Relaxed surfaces of TiAl2OsRu2 (Cmmm)

Miller indices refer to the conventional cell with roughly a = 12.8 Å, b = 4.3 Å, c = 3.0 Å. A slab's termination, or an adsorbate's site, needn't be the most stable one. Unless it was free, the lattice is the bulk crystal's, which may come from another functional.

A (100) slab (4 Al, 2 Os, 4 Ru and 2 Ti atoms), relaxed in RPBE:
12
Lattice="3.0707 0 0 0 4.3111 0 0 0 25.5355" pbc="T T F"
Ru 1.535 0 7.417
Al 0 2.156 7.42
Ti 0 0 9.522
Os 1.535 2.156 9.559
Ru 1.535 0 11.733
Al 0 2.156 11.683
Ru 1.535 2.156 13.802
Al 0 0 13.852
Os 1.535 0 15.977
Ti 0 2.156 16.013
Al 0 0 18.116
Ru 1.535 2.156 18.119

A (100) slab with N added as an adsorbate (8 Al, 1 N, 4 Os, 8 Ru and 4 Ti atoms), relaxed in RPBE with the first 16 atoms held:
25
Lattice="3.0707 4.3111 0 -3.0707 4.3111 0 0 0 25.5355" pbc="T T F"
Al 0 2.156 6.17
Ru -1.535 4.311 6.167
Ru 1.535 4.311 6.167
Al 0 6.467 6.17
Ti 0 0 8.272
Os -1.535 2.156 8.309
Os 1.535 2.156 8.309
Ti 0 4.311 8.272
Al 0 2.156 10.433
Al 0 6.467 10.433
Ru -1.535 4.311 10.483
Ru 1.535 4.311 10.483
Al 0 0 12.602
Ru -1.535 2.156 12.552
Ru 1.535 2.156 12.552
Al 0 4.311 12.602
Ti 0 6.485 14.626
Ti 0 2.167 14.679
Os -1.552 4.324 14.772
Os 1.552 4.324 14.772
Al 0 4.417 16.783
Al 0 8.415 16.906
Ru -1.431 2.136 16.963
Ru 1.431 2.136 16.963
N 0 1.446 17.983

A (100) slab with N added as an adsorbate (8 Al, 1 N, 4 Os, 8 Ru and 4 Ti atoms), relaxed in RPBE with the first 16 atoms held:
25
Lattice="3.0707 4.3111 0 -3.0707 4.3111 0 0 0 25.5355" pbc="T T F"
Al 0 2.156 6.17
Ru -1.535 4.311 6.167
Ru 1.535 4.311 6.167
Al 0 6.467 6.17
Ti 0 0 8.272
Os -1.535 2.156 8.309
Os 1.535 2.156 8.309
Ti 0 4.311 8.272
Al 0 2.156 10.433
Al 0 6.467 10.433
Ru -1.535 4.311 10.483
Ru 1.535 4.311 10.483
Al 0 0 12.602
Ru -1.535 2.156 12.552
Ru 1.535 2.156 12.552
Al 0 4.311 12.602
Ti 0 6.467 14.589
Ti 0 2.156 14.68
Os -1.535 4.311 14.786
Os 1.535 4.311 14.786
Al 0 4.416 16.876
Al 0 8.518 16.876
Ru -1.484 2.156 17.002
Ru 1.484 2.156 17.002
N 0 2.156 18.1
